Relaxed structures: amorphous Fe49Co27Ta18B6

A learned potential made each cell by melting and quenching, and DFT then relaxed it at 0 K.

A cell of the glass, with its volume free (B6Co26Fe48Ta18), relaxed in r2SCAN:
98
Lattice="10.6682 0 0 0 10.6682 0 0 0 10.6682" pbc="T T T"
Co 2.065 0.106 0.17
Ta 4.531 0.194 0.315
B 6.462 3.376 0.513
Fe 9.449 7.098 0.479
Fe 10.611 0.544 0.872
Fe 2.578 4.489 0.931
Fe 1.011 8.659 1.001
Co 5.476 8.488 1.139
Fe 9.51 4.786 1.234
Co 2.978 6.908 1.168
Fe 4.574 2.644 1.44
Co 1.847 2.137 1.578
Fe 6.869 6.514 1.623
Fe 6.721 1.607 1.722
Fe 7.837 8.637 1.727
Co 0.635 6.417 1.909
Fe 3.349 9.255 1.911
Fe 4.784 4.956 1.981
Fe 8.581 0.221 2.107
Ta 9.935 2.342 2.551
Ta 7.25 4.022 2.557
Co 10.041 8.952 2.596
Co 1.24 10.521 2.717
Co 0.79 4.194 2.843
Fe 4.465 7.194 3.002
Ta 6.076 10.191 2.97
Ta 3.554 0.814 3.142
Fe 2.57 5.695 3.239
Fe 3.133 3.356 3.28
Ta 9.033 6.688 3.28
Fe 1.849 8.069 3.31
B 6.028 5.913 3.486
Co 6.738 7.778 3.756
Fe 5.52 2.442 3.958
Co 9.171 4.242 4.046
Co 1.418 1.882 4.079
Fe 8.343 9.622 4.227
Fe 7.889 1.552 4.299
Fe 10.298 0.28 4.442
Co 4.225 8.966 4.405
Fe 4.444 4.81 4.496
Fe 0.59 6.122 4.541
B 7.185 3.444 4.843
Co 0.044 8.355 4.934
Fe 7.347 5.494 4.969
Co 5.177 0.395 5.249
B 6.15 9.043 5.22
Fe 10.296 2.777 5.335
Fe 1.733 4.145 5.338
Ta 2.176 10.054 5.279
Fe 2.737 7.009 5.448
Ta 5.374 6.79 5.761
Ta 3.537 2.225 5.852
Ta 8.272 7.935 5.997
Co 9.62 5.795 6.097
Co 6.565 1.977 6.359
Fe 5.831 4.155 6.416
Fe 9.079 0.825 6.456
Fe 0.98 1.342 6.516
Fe 8.401 3.668 6.499
Co 7.078 10.289 6.478
Fe 3.481 4.923 6.799
B 10.577 4.239 6.904
Fe 10.66 9.7 6.919
Ta 4.408 9.247 6.96
Fe 1.136 5.974 7.256
Co 1.811 8.282 7.416
Co 7.573 5.866 7.509
Fe 6.508 7.981 7.68
Co 3.699 7.01 7.984
Fe 9.961 7.48 8.02
Fe 5.22 0.793 8.13
Co 9.716 2.745 8.113
Ta 1.612 3.268 8.085
Ta 2.567 0.341 8.217
Fe 4.411 3.075 8.196
Co 8.64 9.512 8.336
Fe 5.474 5.551 8.362
B 6.626 9.95 8.404
Fe 7.706 1.141 8.461
Fe 7.013 3.539 8.605
Ta 10.491 0.736 8.99
Ta 9.489 5.008 8.996
Co 3.013 5.018 9.237
Fe 0.518 9.032 9.35
Co 5.28 8.957 9.439
Fe 7.381 7.686 9.927
Ta 2.994 8.569 9.873
Co 5.865 1.966 9.975
Ta 1.052 6.386 9.97
Fe 3.037 2.346 10.139
Co 4.882 4.174 10.284
Fe 7.241 5.131 10.482
Fe 4.935 6.574 10.467
Fe 7.034 10.372 10.577
Ta 8.544 2.406 10.658
Fe 0.486 3.359 10.666
Fe 9.282 9.491 10.653

A cell of the glass, with its volume free (B6Co28Fe50Ta18), relaxed in r2SCAN:
102
Lattice="10.792 0 0 0 10.792 0 0 0 10.792" pbc="T T T"
Fe 5.816 8.998 0.122
Co 3.767 7.679 0.18
Fe 1.798 8.978 0.179
Fe 2.918 2.004 0.326
Fe 1.303 6.645 0.284
Co 8.248 9.512 0.353
Co 4.01 10.418 0.489
Fe 5.325 1.815 0.611
Fe 7.58 2.643 0.552
Ta 10.115 4.352 0.6
Fe 5.928 4.492 0.607
B 8.467 0.623 0.755
Fe 1.883 4.169 0.908
Fe 10.494 10.659 0.878
Co 9.506 6.764 0.982
Co 0.682 2.019 1.139
Co 5.496 6.726 1.396
Fe 4.124 3.506 1.873
Co 2.133 10.704 1.866
Fe 6.686 0.163 1.98
Co 7.835 4.953 2.03
Ta 7.562 8.005 2.105
Co 3.227 5.732 2.156
Fe 2.683 8.093 2.255
Ta 9.167 2.106 2.353
Ta 0.031 8.533 2.476
Fe 4.839 9.102 2.494
Fe 4.474 1.006 2.583
Fe 0.752 5.963 2.58
Fe 8.874 10.159 2.647
Fe 6.434 2.677 2.671
Co 0.087 3.785 2.992
Co 5.583 4.964 3.083
Fe 0.18 0.517 3.247
Ta 2.2 2.183 3.163
B 4.504 6.945 3.211
Co 9.202 6.338 3.363
Fe 6.55 6.818 4.118
Fe 1.813 9.574 4.112
Fe 2.153 7.005 4.297
Fe 6.471 9.641 4.314
Fe 8.435 0.76 4.382
Ta 7.83 3.812 4.472
Ta 4.677 3.163 4.65
Fe 8.667 8.514 4.596
Fe 2.133 4.381 4.651
Co 4.466 8.3 4.738
Ta 3.859 0.102 4.756
Co 4.059 5.71 4.793
Fe 10.685 5.186 4.97
B 1.504 0.728 5.075
Ta 10.641 2.448 5.076
Fe 6.28 1.18 5.222
Co 0.055 7.635 5.419
Fe 8.58 6.257 5.638
Ta 10.419 10.228 5.618
Co 2.46 2.345 5.842
Fe 6.158 5.29 6.035
Fe 7.806 10.186 6.312
Fe 8.551 1.679 6.529
Ta 2.429 8.6 6.451
Fe 1.838 6.055 6.553
Ta 6.798 7.836 6.599
Fe 9.113 3.978 6.651
Fe 4.398 6.955 6.71
Co 6.373 3.196 6.835
Fe 4.511 1.742 6.874
Fe 5.024 9.848 6.91
Fe 2.659 0.179 7.137
Co 0.871 3.788 7.095
Ta 3.629 4.409 7.246
Fe 0.609 1.289 7.312
Co 10.362 5.955 7.254
Fe 9.344 8.24 7.388
Fe 6.473 0.824 7.832
Co 7.97 5.612 7.895
Co 0.591 9.687 7.864
B 9.958 2.366 8.097
Co 2.655 2.292 8.317
Fe 9.284 0.171 8.354
Co 0.957 7.543 8.43
Fe 7.397 9.419 8.642
Fe 5.67 5.582 8.729
Ta 7.826 2.819 8.786
Fe 3.106 6.781 8.805
Fe 5.288 7.965 8.802
Co 9.876 4.2 8.91
Fe 3.297 9.31 8.974
B 5.49 10.01 9.039
Fe 1.33 5.162 9.092
Fe 4.199 0.711 9.154
Ta 5.019 3.097 9.343
Fe 9.901 6.362 9.496
Co 0.857 2.879 9.619
B 2.759 3.7 9.725
Ta 1.427 0.385 9.789
Ta 7.52 7.27 9.851
Ta 10.173 8.777 10.037
Fe 6.807 0.509 10.179
Co 9.651 1.742 10.264
Co 7.896 4.936 10.322
Co 3.752 5.244 10.481

A cell of the glass, with its volume free (B6Co26Fe48Ta18), relaxed in r2SCAN:
98
Lattice="10.6658 0 0 0 10.6658 0 0 0 10.6658" pbc="T T T"
Co 10.288 1.529 0.348
Co 3.987 7.586 0.294
Fe 3.912 1.501 0.563
Fe 6.287 0.38 0.835
Ta 1.674 3.177 0.779
B 1.384 9.873 0.77
Co 9.472 3.644 1.012
Co 9.806 7.457 1.023
Fe 3.473 9.779 1.027
Fe 6.839 4.389 1.121
Fe 2.655 5.726 1.051
Fe 1.49 7.828 1.118
Fe 5.824 8.655 1.142
Co 4.243 3.813 1.286
Co 8.165 9.384 1.306
Co 7.427 6.944 1.42
Fe 1.788 0.912 1.729
B 8.526 5.312 1.903
Co 5.222 6.061 1.927
Co 8.415 1.502 2.033
Fe 6.069 2.183 2.12
Ta 0.117 5.336 2.24
Ta 10.25 10.254 2.327
Fe 5.011 10.392 2.828
Fe 2.083 9.671 3.029
Ta 0.375 2.544 3.125
Fe 8.931 7.888 3.068
Ta 3.499 1.911 3.241
Ta 3.773 7.809 3.151
Ta 2.885 4.739 3.281
Fe 7.413 10.401 3.316
Fe 5.617 4.049 3.404
Fe 6.411 7.969 3.4
Fe 1.249 7.14 3.464
Fe 7.43 5.8 3.646
Ta 8.427 3.547 3.671
Co 9.216 0.986 4.412
Fe 0.021 8.949 4.455
Fe 5.038 5.99 4.633
Fe 1.39 0.623 4.673
Ta 6.1 1.627 4.801
B 2.065 2.999 4.784
Fe 0.758 4.841 4.788
Co 3.769 10.242 4.832
Fe 9.598 6.413 4.906
Fe 5.905 9.451 5.128
Co 2.118 8.644 5.314
Fe 4.163 3.817 5.372
Fe 2.715 6.192 5.427
B 0.834 6.969 5.497
Ta 8.357 8.657 5.494
Co 6.919 6.752 5.746
Fe 3.295 1.579 5.916
Fe 6.508 4.137 5.975
Ta 0.049 2.72 6.066
Fe 4.387 7.856 6.094
Fe 8.343 2.379 6.195
Co 8.817 4.733 6.232
Fe 10.242 10.564 6.218
Fe 7.699 0.153 6.402
B 5.002 2.3 6.701
Co 10.386 7.993 6.774
Fe 5.308 0.202 6.954
Fe 2.387 3.581 6.954
Co 1.463 1.204 7.421
Ta 0.637 5.409 7.391
Fe 1.99 7.646 7.423
Ta 3.011 10.001 7.378
Co 3.458 5.685 7.538
Fe 5.792 6.079 7.59
Fe 6.438 8.543 7.558
Fe 8.356 6.612 7.791
Fe 4.868 3.891 7.94
Ta 6.811 2.077 8.121
Fe 8.84 9.306 8.056
Co 0.642 9.69 8.115
B 6.972 10.408 8.31
Fe 3.773 1.77 8.525
Ta 9.779 1.063 8.556
Fe 4.231 7.766 8.608
Ta 9.222 3.87 8.664
Co 0.859 2.971 8.851
Co 6.889 4.655 9.153
Ta 10.547 7.457 9.285
Fe 2.909 4.009 9.429
Fe 2.333 6.453 9.523
Ta 4.974 10.088 9.592
Co 2.203 8.897 9.732
Fe 1.792 0.65 9.811
Co 6.236 7.103 9.811
Co 8.012 0.083 10.026
Co 8.123 8.256 9.967
Fe 4.72 5.395 10.057
Fe 5.502 2.9 10.206
Fe 0.471 5.122 10.249
Fe 8.598 5.738 10.437
Co 10.33 9.687 10.39
Co 7.831 2.361 10.498

A cell of the glass, with its volume free (B6Co28Fe50Ta18), relaxed in r2SCAN:
102
Lattice="10.7905 0 0 0 10.7905 0 0 0 10.7905" pbc="T T T"
Fe 3.241 3.681 0.151
Fe 10.057 9.153 0.243
Co 0.722 2.068 0.312
Co 4.997 9.603 0.283
Ta 6.133 7.205 0.409
Co 1.934 6.18 0.642
Co 7.505 9.364 0.678
Fe 3.501 7.886 0.828
Ta 9.107 0.676 0.971
Fe 9.443 3.353 0.981
Co 6.391 0.615 1.238
Fe 8.609 7.153 1.159
Fe 2.81 1.58 1.328
Co 5.326 2.88 1.284
B 4.447 0.326 1.462
Co 1.397 3.849 1.638
Co 7.288 4.837 1.646
Co 0.681 10.648 1.618
Ta 4.305 5.392 1.799
Ta 10.362 5.555 1.8
Fe 1.018 8.138 1.81
Fe 7.51 2.435 2.224
Fe 2.982 9.912 2.29
B 7.297 8.132 2.47
Fe 9.353 8.924 2.553
Fe 5.368 9.092 2.74
Fe 3.607 3.266 2.865
Ta 10.724 2.048 2.956
Fe 7.497 10.332 3.041
Fe 2.01 5.595 3.132
B 9.584 0.073 3.21
Fe 3.113 7.654 3.22
Fe 5.835 6.676 3.295
Co 2.449 1.04 3.492
Fe 8.922 3.973 3.548
Fe 8.353 6.292 3.463
Ta 5.299 1.036 3.558
Fe 0.736 9.944 3.828
Ta 6.081 3.939 3.89
Fe 1.648 3.308 4.073
Co 10.625 7.621 4.062
Co 0.118 5.198 4.326
Ta 8.265 1.62 4.565
Co 3.902 5.389 4.573
Fe 3.1 9.701 4.735
Ta 7.466 8.162 4.848
Fe 3.892 2.532 5.074
Co 4.567 7.897 5.119
Fe 9.21 10.01 5.064
Co 6.437 10.322 5.348
Ta 1.726 6.907 5.632
Ta 1.703 1.219 5.751
Ta 10.311 3.195 5.814
Fe 7.726 4.179 5.831
Fe 9.351 5.883 5.779
Co 6.111 6.048 5.763
Fe 2.432 4.052 6.058
Co 0.907 9.471 6.064
Ta 6.07 2.096 6.312
Fe 9.867 8.148 6.411
Co 4.359 10.655 6.424
B 7.814 0.417 6.505
Fe 4.855 4.263 6.725
Ta 10.088 0.445 7.121
Co 0.724 5.033 7.108
Fe 3.876 6.39 7.06
Fe 5.624 8.514 7.111
Fe 3.044 8.649 7.201
Co 8.002 9.35 7.281
Fe 3.583 1.917 7.421
Fe 8.292 2.189 7.548
Ta 7.775 6.738 7.526
B 1.031 8.137 7.613
Fe 0.885 2.486 7.928
Co 9.355 4.335 7.92
Fe 6.281 0.253 8.036
Fe 1.924 10.617 8.037
Fe 6.945 4.173 8.127
Fe 10.299 6.575 8.258
Fe 2.794 4.217 8.366
Co 1.959 6.545 8.568
Co 10.344 9.132 8.557
Fe 5.681 6.12 8.67
Co 4.139 10.358 8.803
Fe 4.876 3.179 9.017
Co 6.468 8.906 9.221
Fe 4.158 8.024 9.254
Fe 8.476 10.646 9.312
Fe 2.49 1.851 9.53
Fe 9.684 2.33 9.451
Fe 8.545 7.934 9.633
Fe 1.614 8.506 9.729
Fe 0.275 0.245 9.774
Ta 0.596 4.438 9.903
Co 3.722 5.805 9.948
Ta 7.174 2.271 10.148
Ta 8.495 5.254 10.141
B 6.447 10.763 10.141
Co 4.674 1.249 10.381
Fe 5.874 4.655 10.536
Co 10.713 6.967 10.476
Fe 2.595 10.37 10.742
